Relaxed structures from a DFT study of O at the Σ27 (115)[1-10] symmetric tilt grain boundary in fcc Cu

They can include metastable forms and reference structures, such as a clean host or a free molecule. Learned potentials proposed many of the starting structures, and made any amorphous part.

A periodic cell (Cu216O), relaxed in r2SCAN with the first 30 atoms held:
217
Lattice="7.5851 0 0 0 13.1378 0 0 0 24.9664" pbc="T T T"
Cu 0 7.559 0.283
Cu 2.528 7.559 0.283
Cu 5.057 7.559 0.283
Cu 1.264 2.945 0.716
Cu 3.793 2.945 0.716
Cu 6.321 2.945 0.716
Cu 1.264 5.498 1.005
Cu 3.793 5.498 1.005
Cu 6.321 5.498 1.005
Cu 0 10.713 0.956
Cu 2.528 10.713 0.956
Cu 5.057 10.713 0.956
Cu 1.264 12.79 1.396
Cu 3.793 12.79 1.396
Cu 6.321 12.79 1.396
Cu 1.264 6.221 23.57
Cu 3.793 6.221 23.57
Cu 6.321 6.221 23.57
Cu 0 4.144 24.01
Cu 2.528 4.144 24.01
Cu 5.057 4.144 24.01
Cu 1.264 12.067 23.961
Cu 3.793 12.067 23.961
Cu 6.321 12.067 23.961
Cu 1.264 9.514 24.25
Cu 3.793 9.514 24.25
Cu 6.321 9.514 24.25
Cu 0 0.99 24.683
Cu 2.528 0.99 24.683
Cu 5.057 0.99 24.683
Cu 1.263 8.713 2.036
Cu 3.789 8.716 2.033
Cu 6.319 8.716 2.033
Cu 0.004 1.588 2.282
Cu 2.531 1.588 2.282
Cu 5.06 1.588 2.283
Cu 2.527 4.087 2.629
Cu 5.055 4.088 2.628
Cu 7.583 4.088 2.629
Cu 2.524 6.679 3.007
Cu 5.05 6.682 3.004
Cu 7.577 6.68 3.006
Cu 1.263 10.964 3.078
Cu 3.793 10.965 3.08
Cu 6.318 10.965 3.08
Cu 1.267 0.121 3.808
Cu 3.794 0.123 3.806
Cu 6.324 0.123 3.806
Cu 1.262 2.537 4.221
Cu 3.791 2.539 4.221
Cu 6.319 2.54 4.221
Cu 2.524 9.139 4.176
Cu 5.051 9.136 4.171
Cu 7.579 9.138 4.175
Cu 1.257 4.977 4.592
Cu 3.788 4.978 4.593
Cu 6.312 4.979 4.592
Cu 2.528 11.61 5.142
Cu 5.054 11.614 5.148
Cu 7.581 11.609 5.141
Cu 1.252 7.334 5.241
Cu 3.781 7.337 5.244
Cu 6.309 7.338 5.243
Cu 2.526 0.895 5.792
Cu 5.053 0.892 5.79
Cu 7.58 0.894 5.792
Cu 2.521 3.286 6.215
Cu 5.048 3.278 6.223
Cu 7.575 3.287 6.215
Cu 1.254 9.854 6.25
Cu 3.787 9.856 6.251
Cu 6.308 9.855 6.251
Cu 2.517 5.666 6.658
Cu 5.043 5.672 6.659
Cu 7.568 5.667 6.657
Cu 1.256 12.348 7.195
Cu 3.791 12.351 7.213
Cu 6.308 12.352 7.214
Cu 2.513 8.082 7.325
Cu 5.04 8.089 7.334
Cu 7.567 8.082 7.325
Cu 1.254 1.607 7.832
Cu 3.786 1.597 7.845
Cu 6.309 1.599 7.845
Cu 1.248 4.023 8.221
Cu 3.779 4.028 8.22
Cu 6.303 4.03 8.22
Cu 2.515 10.55 8.331
Cu 7.571 10.549 8.335
Cu 5.043 10.566 8.346
Cu 1.244 6.424 8.651
Cu 3.773 6.439 8.661
Cu 6.301 6.441 8.662
Cu 2.611 13.049 9.308
Cu 7.483 13.049 9.31
Cu 1.244 8.677 9.418
Cu 3.77 8.72 9.428
Cu 6.304 8.721 9.428
Cu 5.047 13.008 9.506
Cu 2.518 2.496 9.828
Cu 5.042 2.469 9.822
Cu 7.567 2.495 9.827
Cu 2.513 4.973 10.165
Cu 5.036 4.959 10.169
Cu 7.558 4.974 10.166
Cu 1.253 10.766 10.547
Cu 3.795 10.943 10.508
Cu 6.292 10.939 10.51
O 1.255 12.725 10.744
Cu 1.246 6.851 11.109
Cu 3.783 6.867 11.102
Cu 6.294 6.869 11.103
Cu 3.805 1.129 11.509
Cu 6.287 1.125 11.509
Cu 2.519 8.898 11.593
Cu 5.038 8.934 11.577
Cu 7.559 8.9 11.592
Cu 1.254 1.321 11.67
Cu 3.767 3.63 11.749
Cu 6.303 3.629 11.75
Cu 1.242 3.705 11.776
Cu 5.044 12.194 12.221
Cu 2.55 12.16 12.294
Cu 7.536 12.159 12.295
Cu 5.04 5.547 12.794
Cu 2.521 5.574 12.808
Cu 7.558 5.575 12.808
Cu 1.244 10.177 13.22
Cu 3.774 10.201 13.206
Cu 6.299 10.201 13.207
Cu 2.51 2.55 13.512
Cu 5.035 2.534 13.496
Cu 7.561 2.547 13.511
Cu 1.252 7.621 13.535
Cu 3.785 7.625 13.528
Cu 6.304 7.627 13.527
Cu 3.776 0.43 13.9
Cu 6.305 0.43 13.901
Cu 1.248 0.427 13.95
Cu 1.247 4.511 14.611
Cu 3.777 4.499 14.611
Cu 6.303 4.499 14.611
Cu 2.507 11.584 14.774
Cu 5.034 11.592 14.771
Cu 7.562 11.585 14.774
Cu 2.518 9.079 15.135
Cu 5.044 9.093 15.126
Cu 7.57 9.08 15.134
Cu 2.52 6.522 15.546
Cu 5.046 6.52 15.545
Cu 7.571 6.522 15.547
Cu 1.244 2.22 15.628
Cu 3.775 2.212 15.618
Cu 6.3 2.212 15.618
Cu 1.239 13.038 16.328
Cu 3.769 13.045 16.312
Cu 6.294 13.045 16.312
Cu 2.518 4.027 16.724
Cu 5.044 4.025 16.727
Cu 7.57 4.027 16.724
Cu 1.248 10.633 16.725
Cu 3.776 10.639 16.726
Cu 6.307 10.639 16.726
Cu 1.256 8.208 17.113
Cu 3.788 8.212 17.11
Cu 6.311 8.213 17.111
Cu 2.513 1.531 17.682
Cu 5.038 1.533 17.683
Cu 7.565 1.531 17.682
Cu 1.259 5.847 17.743
Cu 3.787 5.848 17.744
Cu 6.316 5.848 17.744
Cu 2.514 12.259 18.313
Cu 5.04 12.262 18.314
Cu 7.565 12.259 18.313
Cu 2.519 9.881 18.737
Cu 5.048 9.883 18.734
Cu 7.577 9.88 18.736
Cu 1.255 3.29 18.766
Cu 3.783 3.291 18.77
Cu 6.312 3.29 18.771
Cu -0.001 7.497 19.168
Cu 2.529 7.497 19.168
Cu 5.057 7.498 19.167
Cu 1.251 0.771 19.752
Cu 3.779 0.772 19.755
Cu 6.308 0.771 19.756
Cu 0.001 5.074 19.807
Cu 2.526 5.075 19.806
Cu 5.056 5.075 19.806
Cu 1.255 11.553 20.375
Cu 3.783 11.554 20.377
Cu 6.312 11.553 20.377
Cu 1.263 9.12 20.74
Cu 3.792 9.12 20.737
Cu 6.319 9.12 20.738
Cu 2.522 2.573 20.819
Cu 5.051 2.573 20.819
Cu 7.58 2.573 20.818
Cu 1.272 6.709 21.154
Cu 3.8 6.707 21.154
Cu 6.328 6.706 21.155
Cu 1.264 4.411 21.881
Cu 3.792 4.411 21.878
Cu 6.32 4.411 21.879
Cu 2.521 0.112 21.978
Cu 5.05 0.112 21.978
Cu 7.579 0.111 21.978
Cu 2.525 10.658 22.338
Cu 5.054 10.658 22.337
Cu 7.583 10.657 22.338
Cu 0.004 8.162 22.681
Cu 2.534 8.161 22.682
Cu 5.062 8.161 22.682
Cu 1.262 2.155 22.943
Cu 3.79 2.155 22.944
Cu 6.319 2.155 22.944

A periodic cell (Cu216O), relaxed in r2SCAN with the first 30 atoms held:
217
Lattice="7.5851 0 0 0 13.1378 0 0 0 24.9664" pbc="T T T"
Cu 0 7.559 0.283
Cu 2.528 7.559 0.283
Cu 5.057 7.559 0.283
Cu 1.264 2.945 0.716
Cu 3.793 2.945 0.716
Cu 6.321 2.945 0.716
Cu 1.264 5.498 1.005
Cu 3.793 5.498 1.005
Cu 6.321 5.498 1.005
Cu 0 10.713 0.956
Cu 2.528 10.713 0.956
Cu 5.057 10.713 0.956
Cu 1.264 12.79 1.396
Cu 3.793 12.79 1.396
Cu 6.321 12.79 1.396
Cu 1.264 6.221 23.57
Cu 3.793 6.221 23.57
Cu 6.321 6.221 23.57
Cu 0 4.144 24.01
Cu 2.528 4.144 24.01
Cu 5.057 4.144 24.01
Cu 1.264 12.067 23.961
Cu 3.793 12.067 23.961
Cu 6.321 12.067 23.961
Cu 1.264 9.514 24.25
Cu 3.793 9.514 24.25
Cu 6.321 9.514 24.25
Cu 0 0.99 24.683
Cu 2.528 0.99 24.683
Cu 5.057 0.99 24.683
Cu 1.263 8.717 2.036
Cu 3.791 8.715 2.035
Cu 6.319 8.716 2.034
Cu 0.004 1.589 2.284
Cu 2.533 1.589 2.283
Cu 5.061 1.589 2.28
Cu 2.527 4.09 2.629
Cu 5.055 4.09 2.629
Cu 7.583 4.09 2.63
Cu 2.523 6.682 3.006
Cu 5.052 6.678 3.009
Cu 7.58 6.682 3.006
Cu 1.264 10.966 3.082
Cu 3.793 10.967 3.081
Cu 6.32 10.967 3.081
Cu 1.269 0.125 3.807
Cu 3.798 0.125 3.807
Cu 6.324 0.123 3.807
Cu 1.265 2.542 4.218
Cu 3.795 2.538 4.22
Cu 6.32 2.537 4.221
Cu 2.526 9.142 4.176
Cu 5.052 9.14 4.174
Cu 7.578 9.141 4.176
Cu 1.258 4.981 4.594
Cu 3.786 4.978 4.595
Cu 6.315 4.977 4.596
Cu 2.53 11.614 5.148
Cu 7.582 11.612 5.147
Cu 1.254 7.343 5.242
Cu 3.783 7.339 5.244
Cu 6.309 7.338 5.243
Cu 5.055 11.615 5.151
Cu 2.538 0.89 5.793
Cu 5.055 0.891 5.802
Cu 7.575 0.89 5.793
Cu 2.53 3.293 6.216
Cu 5.052 3.287 6.219
Cu 7.576 3.293 6.217
Cu 1.257 9.854 6.251
Cu 3.786 9.859 6.254
Cu 6.311 9.858 6.254
Cu 2.516 5.679 6.658
Cu 5.044 5.672 6.662
Cu 7.573 5.681 6.658
Cu 1.26 12.344 7.208
Cu 6.313 12.35 7.232
Cu 3.789 12.351 7.233
Cu 2.516 8.088 7.334
Cu 5.043 8.093 7.333
Cu 7.57 8.09 7.334
Cu 1.261 1.668 7.741
Cu 3.807 1.584 7.866
Cu 6.298 1.584 7.863
Cu 3.784 4.031 8.224
Cu 6.307 4.032 8.221
Cu 1.253 4.063 8.222
Cu 2.516 10.539 8.342
Cu 7.574 10.537 8.341
Cu 5.045 10.56 8.353
Cu 1.247 6.444 8.665
Cu 3.781 6.436 8.66
Cu 6.3 6.438 8.661
Cu 1.248 8.704 9.432
Cu 3.78 8.706 9.43
Cu 6.301 8.708 9.43
Cu 2.629 12.794 9.515
Cu 7.472 12.789 9.505
Cu 5.05 13.004 9.516
O 1.255 1.069 9.686
Cu 5.049 2.484 9.846
Cu 2.586 2.575 9.867
Cu 7.511 2.574 9.862
Cu 2.516 4.992 10.187
Cu 5.04 4.972 10.182
Cu 7.563 4.991 10.187
Cu 1.254 10.881 10.55
Cu 3.792 10.899 10.541
Cu 6.304 10.9 10.54
Cu 1.251 6.876 11.114
Cu 3.785 6.88 11.109
Cu 6.304 6.882 11.109
Cu 3.807 1.121 11.528
Cu 6.292 1.121 11.529
Cu 2.515 8.921 11.592
Cu 5.042 8.935 11.583
Cu 7.57 8.924 11.591
Cu 1.257 1.199 11.696
Cu 1.247 3.704 11.811
Cu 3.777 3.66 11.79
Cu 6.304 3.657 11.79
Cu 2.519 12.188 12.225
Cu 5.047 12.192 12.215
Cu 7.577 12.188 12.226
Cu 2.52 5.599 12.821
Cu 5.044 5.582 12.806
Cu 7.566 5.598 12.822
Cu 1.248 10.216 13.2
Cu 3.779 10.216 13.202
Cu 6.303 10.217 13.2
Cu 2.516 2.501 13.503
Cu 5.041 2.497 13.494
Cu 7.566 2.501 13.503
Cu 1.253 7.647 13.532
Cu 3.786 7.646 13.527
Cu 6.306 7.645 13.528
Cu 1.254 0.39 13.941
Cu 3.781 0.398 13.902
Cu 6.312 0.398 13.901
Cu 1.252 4.471 14.588
Cu 3.783 4.471 14.588
Cu 6.308 4.47 14.589
Cu 2.51 11.575 14.782
Cu 5.038 11.58 14.774
Cu 7.565 11.575 14.782
Cu 2.52 9.087 15.128
Cu 5.046 9.087 15.132
Cu 7.572 9.087 15.129
Cu 2.524 6.504 15.528
Cu 5.051 6.505 15.529
Cu 7.579 6.503 15.527
Cu 1.248 2.199 15.627
Cu 3.778 2.197 15.616
Cu 6.305 2.197 15.616
Cu 1.24 13.028 16.329
Cu 3.768 13.033 16.315
Cu 6.298 13.034 16.314
Cu 2.521 4.019 16.708
Cu 5.047 4.019 16.71
Cu 7.574 4.019 16.709
Cu 1.251 10.624 16.731
Cu 3.781 10.629 16.732
Cu 6.306 10.63 16.732
Cu 1.26 8.197 17.101
Cu 3.788 8.198 17.103
Cu 6.317 8.199 17.104
Cu 2.515 1.523 17.682
Cu 5.042 1.525 17.679
Cu 7.567 1.523 17.683
Cu 1.262 5.836 17.736
Cu 3.79 5.838 17.737
Cu 6.319 5.838 17.737
Cu 2.513 12.252 18.318
Cu 5.041 12.256 18.312
Cu 7.567 12.252 18.318
Cu 2.523 9.871 18.735
Cu 5.051 9.873 18.737
Cu 7.58 9.871 18.735
Cu 1.257 3.289 18.756
Cu 3.785 3.289 18.759
Cu 6.314 3.29 18.758
Cu 0.003 7.489 19.163
Cu 2.529 7.489 19.163
Cu 5.058 7.489 19.163
Cu 1.252 0.767 19.754
Cu 3.781 0.768 19.755
Cu 6.309 0.768 19.756
Cu 0.001 5.069 19.805
Cu 2.529 5.07 19.805
Cu 5.057 5.071 19.804
Cu 1.256 11.548 20.378
Cu 3.786 11.549 20.375
Cu 6.313 11.548 20.376
Cu 1.265 9.116 20.737
Cu 3.793 9.115 20.738
Cu 6.322 9.115 20.738
Cu 2.524 2.573 20.812
Cu 5.052 2.574 20.812
Cu 7.581 2.573 20.811
Cu 1.272 6.704 21.154
Cu 3.8 6.705 21.152
Cu 6.329 6.704 21.152
Cu 1.265 4.409 21.879
Cu 3.793 4.409 21.879
Cu 6.323 4.409 21.879
Cu 2.524 0.11 21.976
Cu 5.051 0.11 21.976
Cu 7.579 0.11 21.977
Cu 2.527 10.656 22.338
Cu 5.055 10.655 22.337
Cu 7.583 10.655 22.339
Cu 0.005 8.16 22.681
Cu 2.534 8.16 22.681
Cu 5.062 8.16 22.681
Cu 1.263 2.153 22.94
Cu 3.791 2.154 22.941
Cu 6.32 2.154 22.94

A periodic cell (Cu216O), relaxed in r2SCAN with the first 30 atoms held:
217
Lattice="7.5851 0 0 0 13.1378 0 0 0 24.9664" pbc="T T T"
Cu 0 7.559 0.283
Cu 2.528 7.559 0.283
Cu 5.057 7.559 0.283
Cu 1.264 2.945 0.716
Cu 3.793 2.945 0.716
Cu 6.321 2.945 0.716
Cu 1.264 5.498 1.005
Cu 3.793 5.498 1.005
Cu 6.321 5.498 1.005
Cu 0 10.713 0.956
Cu 2.528 10.713 0.956
Cu 5.057 10.713 0.956
Cu 1.264 12.79 1.396
Cu 3.793 12.79 1.396
Cu 6.321 12.79 1.396
Cu 1.264 6.221 23.57
Cu 3.793 6.221 23.57
Cu 6.321 6.221 23.57
Cu 0 4.144 24.01
Cu 2.528 4.144 24.01
Cu 5.057 4.144 24.01
Cu 1.264 12.067 23.961
Cu 3.793 12.067 23.961
Cu 6.321 12.067 23.961
Cu 1.264 9.514 24.25
Cu 3.793 9.514 24.25
Cu 6.321 9.514 24.25
Cu 0 0.99 24.683
Cu 2.528 0.99 24.683
Cu 5.057 0.99 24.683
Cu 1.262 8.713 2.025
Cu 3.792 8.715 2.03
Cu 6.317 8.714 2.031
Cu 0.003 1.589 2.287
Cu 2.531 1.589 2.286
Cu 5.059 1.592 2.282
Cu 2.527 4.088 2.631
Cu 5.054 4.086 2.632
Cu 7.581 4.089 2.631
Cu 2.521 6.677 3.008
Cu 5.049 6.677 3.004
Cu 7.578 6.677 3.008
Cu 1.262 10.964 3.081
Cu 3.792 10.967 3.078
Cu 6.316 10.967 3.078
Cu 1.265 0.123 3.813
Cu 3.798 0.127 3.809
Cu 6.317 0.127 3.81
Cu 1.261 2.539 4.225
Cu 3.79 2.536 4.228
Cu 6.316 2.536 4.229
Cu 2.524 9.127 4.157
Cu 5.05 9.137 4.172
Cu 7.576 9.127 4.157
Cu 1.255 4.976 4.6
Cu 3.785 4.975 4.598
Cu 6.311 4.976 4.598
Cu 2.539 11.607 5.136
Cu 7.567 11.607 5.136
Cu 1.251 7.335 5.248
Cu 3.779 7.335 5.246
Cu 6.307 7.335 5.246
Cu 5.053 11.615 5.151
Cu 2.533 0.9 5.803
Cu 5.051 0.895 5.815
Cu 7.572 0.9 5.805
Cu 2.518 3.282 6.227
Cu 5.045 3.282 6.23
Cu 7.573 3.286 6.226
Cu 1.254 9.83 6.211
Cu 3.787 9.842 6.238
Cu 6.305 9.842 6.239
Cu 2.514 5.667 6.664
Cu 5.04 5.668 6.665
Cu 7.566 5.67 6.664
Cu 1.258 12.359 7.105
Cu 3.802 12.353 7.242
Cu 6.297 12.355 7.242
Cu 2.511 8.082 7.341
Cu 5.039 8.079 7.341
Cu 7.566 8.082 7.342
Cu 1.251 1.609 7.864
Cu 3.778 1.579 7.885
Cu 6.31 1.582 7.882
Cu 1.246 4.029 8.228
Cu 3.777 4.019 8.229
Cu 6.301 4.021 8.229
Cu 2.56 10.47 8.294
Cu 7.527 10.469 8.293
Cu 5.043 10.551 8.362
Cu 1.242 6.424 8.662
Cu 3.773 6.429 8.668
Cu 6.296 6.432 8.668
O 1.253 11.869 9.05
Cu 1.245 8.67 9.455
Cu 3.777 8.698 9.457
Cu 6.299 8.7 9.457
Cu 5.046 12.998 9.525
Cu 2.619 0.036 9.681
Cu 7.473 0.038 9.675
Cu 5.039 2.477 9.846
Cu 2.51 2.517 9.854
Cu 7.57 2.518 9.856
Cu 2.506 4.97 10.176
Cu 5.034 4.954 10.172
Cu 7.559 4.974 10.177
Cu 3.794 10.924 10.549
Cu 6.288 10.925 10.547
Cu 1.246 10.781 10.703
Cu 1.244 6.849 11.122
Cu 3.78 6.851 11.115
Cu 6.293 6.852 11.116
Cu 1.25 1.195 11.581
Cu 3.786 1.174 11.559
Cu 6.3 1.174 11.559
Cu 2.521 8.879 11.625
Cu 5.037 8.911 11.606
Cu 7.553 8.877 11.626
Cu 1.239 3.684 11.787
Cu 3.77 3.668 11.78
Cu 6.294 3.669 11.781
Cu 2.52 12.233 12.237
Cu 5.041 12.228 12.215
Cu 7.561 12.236 12.238
Cu 2.512 5.579 12.825
Cu 5.036 5.576 12.828
Cu 7.56 5.578 12.824
Cu 1.243 10.229 13.191
Cu 3.772 10.237 13.189
Cu 6.299 10.238 13.188
Cu 2.505 2.537 13.508
Cu 5.033 2.523 13.497
Cu 7.562 2.535 13.509
Cu 3.777 7.637 13.541
Cu 6.305 7.637 13.541
Cu 1.248 7.624 13.552
Cu 1.246 0.429 13.923
Cu 3.777 0.428 13.918
Cu 6.299 0.427 13.918
Cu 1.245 4.496 14.616
Cu 3.775 4.491 14.616
Cu 6.301 4.49 14.615
Cu 2.502 11.595 14.773
Cu 5.033 11.598 14.767
Cu 7.561 11.596 14.772
Cu 2.512 9.102 15.12
Cu 5.042 9.105 15.119
Cu 7.57 9.103 15.121
Cu 2.518 6.518 15.547
Cu 5.044 6.525 15.539
Cu 7.57 6.519 15.547
Cu 1.242 2.216 15.628
Cu 3.771 2.214 15.624
Cu 6.299 2.213 15.624
Cu 1.237 13.045 16.322
Cu 3.765 13.045 16.318
Cu 6.295 13.045 16.319
Cu 2.514 4.027 16.731
Cu 5.042 4.025 16.729
Cu 7.57 4.027 16.731
Cu 1.246 10.641 16.726
Cu 3.776 10.643 16.725
Cu 6.302 10.643 16.725
Cu 1.254 8.213 17.101
Cu 3.783 8.217 17.101
Cu 6.311 8.217 17.101
Cu 2.509 1.532 17.687
Cu 5.037 1.531 17.684
Cu 7.565 1.532 17.688
Cu 1.258 5.85 17.743
Cu 3.788 5.851 17.741
Cu 6.312 5.852 17.74
Cu 2.51 12.262 18.316
Cu 5.038 12.262 18.314
Cu 7.565 12.261 18.316
Cu 2.519 9.882 18.731
Cu 5.047 9.883 18.736
Cu 7.574 9.882 18.732
Cu 1.253 3.292 18.772
Cu 3.782 3.291 18.772
Cu 6.309 3.291 18.772
Cu 2.527 7.5 19.162
Cu 5.055 7.502 19.163
Cu 7.583 7.499 19.163
Cu 1.249 0.771 19.759
Cu 3.778 0.772 19.758
Cu 6.306 0.772 19.759
Cu 2.527 5.077 19.805
Cu 5.054 5.078 19.805
Cu 7.581 5.077 19.805
Cu 1.255 11.553 20.376
Cu 3.783 11.554 20.376
Cu 6.311 11.554 20.377
Cu 1.262 9.12 20.734
Cu 3.789 9.121 20.737
Cu 6.319 9.121 20.737
Cu 2.522 2.574 20.82
Cu 5.05 2.573 20.821
Cu 7.578 2.574 20.82
Cu 1.27 6.709 21.151
Cu 3.798 6.71 21.152
Cu 6.326 6.71 21.152
Cu 1.263 4.413 21.877
Cu 3.791 4.413 21.879
Cu 6.32 4.413 21.879
Cu 2.522 0.112 21.98
Cu 5.05 0.111 21.979
Cu 7.578 0.113 21.98
Cu 2.525 10.657 22.337
Cu 5.054 10.657 22.338
Cu 7.582 10.658 22.338
Cu 0.005 8.162 22.68
Cu 2.531 8.162 22.681
Cu 5.061 8.162 22.681
Cu 1.262 2.155 22.943
Cu 3.79 2.155 22.945
Cu 6.318 2.155 22.945

A periodic cell (Cu216O), relaxed in r2SCAN with the first 30 atoms held:
217
Lattice="7.5851 0 0 0 13.1378 0 0 0 24.9664" pbc="T T T"
Cu 0 7.559 0.283
Cu 2.528 7.559 0.283
Cu 5.057 7.559 0.283
Cu 1.264 2.945 0.716
Cu 3.793 2.945 0.716
Cu 6.321 2.945 0.716
Cu 1.264 5.498 1.005
Cu 3.793 5.498 1.005
Cu 6.321 5.498 1.005
Cu 0 10.713 0.956
Cu 2.528 10.713 0.956
Cu 5.057 10.713 0.956
Cu 1.264 12.79 1.396
Cu 3.793 12.79 1.396
Cu 6.321 12.79 1.396
Cu 1.264 6.221 23.57
Cu 3.793 6.221 23.57
Cu 6.321 6.221 23.57
Cu 0 4.144 24.01
Cu 2.528 4.144 24.01
Cu 5.057 4.144 24.01
Cu 1.264 12.067 23.961
Cu 3.793 12.067 23.961
Cu 6.321 12.067 23.961
Cu 1.264 9.514 24.25
Cu 3.793 9.514 24.25
Cu 6.321 9.514 24.25
Cu 0 0.99 24.683
Cu 2.528 0.99 24.683
Cu 5.057 0.99 24.683
Cu 1.263 8.706 2.029
Cu 3.789 8.707 2.027
Cu 6.317 8.705 2.028
Cu 0.003 1.587 2.284
Cu 2.531 1.588 2.283
Cu 5.059 1.588 2.284
Cu 2.526 4.087 2.634
Cu 5.055 4.087 2.634
Cu 7.583 4.085 2.634
Cu 2.523 6.674 3.016
Cu 5.05 6.675 3.014
Cu 7.58 6.668 3.014
Cu 1.264 10.948 3.07
Cu 6.318 10.947 3.069
Cu 3.79 10.951 3.07
Cu 1.267 0.11 3.801
Cu 3.794 0.113 3.799
Cu 6.321 0.109 3.801
Cu 1.262 2.528 4.225
Cu 3.79 2.532 4.226
Cu 6.318 2.528 4.226
Cu 2.527 9.115 4.167
Cu 5.046 9.114 4.166
Cu 7.579 9.11 4.158
Cu 1.257 4.966 4.607
Cu 3.785 4.973 4.605
Cu 6.313 4.966 4.606
Cu 2.526 11.584 5.118
Cu 5.052 11.583 5.118
Cu 7.582 11.578 5.117
Cu 1.252 7.322 5.258
Cu 3.78 7.324 5.268
Cu 6.308 7.322 5.257
Cu 2.526 0.878 5.785
Cu 5.049 0.878 5.785
Cu 7.58 0.873 5.78
Cu 2.518 3.27 6.227
Cu 5.048 3.271 6.226
Cu 7.576 3.265 6.224
Cu 1.257 9.818 6.229
Cu 6.308 9.817 6.229
Cu 3.783 9.838 6.253
Cu 7.57 5.649 6.68
Cu 2.509 5.654 6.68
Cu 5.045 5.654 6.679
Cu 1.266 12.303 7.154
Cu 3.784 12.313 7.171
Cu 6.302 12.303 7.155
Cu 7.568 8.064 7.348
Cu 2.511 8.075 7.353
Cu 5.039 8.076 7.352
Cu 1.249 1.558 7.831
Cu 3.781 1.561 7.844
Cu 6.313 1.558 7.832
Cu 1.239 3.988 8.245
Cu 3.776 4.023 8.22
Cu 6.312 3.99 8.244
Cu 2.505 10.537 8.341
Cu 5.049 10.538 8.343
Cu 7.57 10.493 8.31
Cu 1.249 6.412 8.678
Cu 3.771 6.433 8.686
Cu 6.292 6.414 8.678
Cu 7.574 12.798 9.205
Cu 2.522 12.937 9.335
Cu 5.04 12.937 9.339
Cu 1.243 8.686 9.446
Cu 3.772 8.725 9.45
Cu 6.3 8.688 9.445
Cu 2.508 2.468 9.785
Cu 5.042 2.468 9.785
Cu 7.566 2.446 9.88
Cu 2.526 4.949 10.194
Cu 5.012 4.949 10.194
Cu 7.562 4.957 10.164
Cu 1.251 10.91 10.522
Cu 6.3 10.908 10.523
Cu 3.776 11 10.512
O 7.565 0.617 10.87
Cu 1.251 6.85 11.134
Cu 3.773 6.878 11.13
Cu 6.294 6.851 11.134
Cu 3.775 0.874 11.199
Cu 2.507 8.942 11.59
Cu 5.035 8.943 11.591
Cu 7.564 8.919 11.591
Cu 3.767 3.454 11.715
Cu 1.526 1.35 11.788
Cu 6.024 1.35 11.79
Cu 1.234 3.728 11.789
Cu 6.303 3.728 11.79
Cu 2.501 12.188 12.26
Cu 5.048 12.188 12.26
Cu 7.567 12.261 12.255
Cu 2.535 5.534 12.834
Cu 5.011 5.537 12.837
Cu 7.565 5.589 12.862
Cu 3.77 10.221 13.209
Cu 1.23 10.252 13.185
Cu 6.311 10.252 13.185
Cu 3.775 7.647 13.537
Cu 1.255 7.653 13.535
Cu 6.296 7.655 13.534
Cu 2.492 2.728 13.628
Cu 5.046 2.728 13.628
Cu 7.561 2.674 13.602
Cu 3.775 0.571 13.773
Cu 1.258 0.509 13.997
Cu 6.29 0.51 13.999
Cu 1.243 4.621 14.73
Cu 3.773 4.617 14.745
Cu 6.305 4.621 14.732
Cu 2.512 11.658 14.748
Cu 5.026 11.66 14.746
Cu 7.562 11.647 14.758
Cu 7.569 9.142 15.12
Cu 2.508 9.154 15.122
Cu 5.045 9.154 15.12
Cu 2.516 6.63 15.578
Cu 5.042 6.63 15.577
Cu 7.571 6.627 15.576
Cu 1.237 2.276 15.694
Cu 3.772 2.271 15.665
Cu 6.306 2.276 15.696
Cu 1.234 13.079 16.346
Cu 3.767 13.107 16.27
Cu 6.298 13.08 16.347
Cu 1.248 10.688 16.718
Cu 3.778 10.706 16.714
Cu 6.304 10.69 16.718
Cu 2.513 4.053 16.815
Cu 5.043 4.054 16.815
Cu 7.57 4.063 16.819
Cu 1.254 8.281 17.123
Cu 3.783 8.292 17.12
Cu 6.31 8.283 17.124
Cu 7.567 1.55 17.729
Cu 2.516 1.551 17.712
Cu 5.032 1.552 17.714
Cu 1.259 5.915 17.744
Cu 3.785 5.914 17.736
Cu 6.313 5.916 17.743
Cu 2.519 12.295 18.313
Cu 5.03 12.294 18.314
Cu 7.567 12.284 18.334
Cu 2.521 9.925 18.737
Cu 5.048 9.925 18.738
Cu 7.576 9.915 18.738
Cu 1.256 3.291 18.83
Cu 3.782 3.292 18.829
Cu 6.309 3.291 18.83
Cu 2.529 7.541 19.172
Cu 5.052 7.541 19.173
Cu 7.583 7.537 19.176
Cu 1.253 0.781 19.781
Cu 3.778 0.783 19.782
Cu 6.304 0.781 19.782
Cu 2.527 5.11 19.793
Cu 5.055 5.109 19.792
Cu 7.583 5.107 19.791
Cu 1.257 11.569 20.384
Cu 3.783 11.572 20.386
Cu 6.309 11.569 20.386
Cu 1.264 9.139 20.74
Cu 3.791 9.142 20.742
Cu 6.319 9.138 20.741
Cu 2.522 2.574 20.855
Cu 5.05 2.574 20.855
Cu 7.579 2.571 20.854
Cu 1.27 6.725 21.152
Cu 3.798 6.725 21.152
Cu 6.325 6.723 21.152
Cu 1.262 4.427 21.871
Cu 3.791 4.427 21.87
Cu 6.321 4.426 21.871
Cu 2.521 0.121 21.997
Cu 5.05 0.12 21.998
Cu 7.578 0.121 21.996
Cu 2.525 10.664 22.343
Cu 5.054 10.663 22.344
Cu 7.582 10.663 22.34
Cu 0.004 8.166 22.682
Cu 2.533 8.166 22.682
Cu 5.061 8.166 22.682
Cu 1.262 2.168 22.962
Cu 3.79 2.168 22.964
Cu 6.318 2.167 22.962
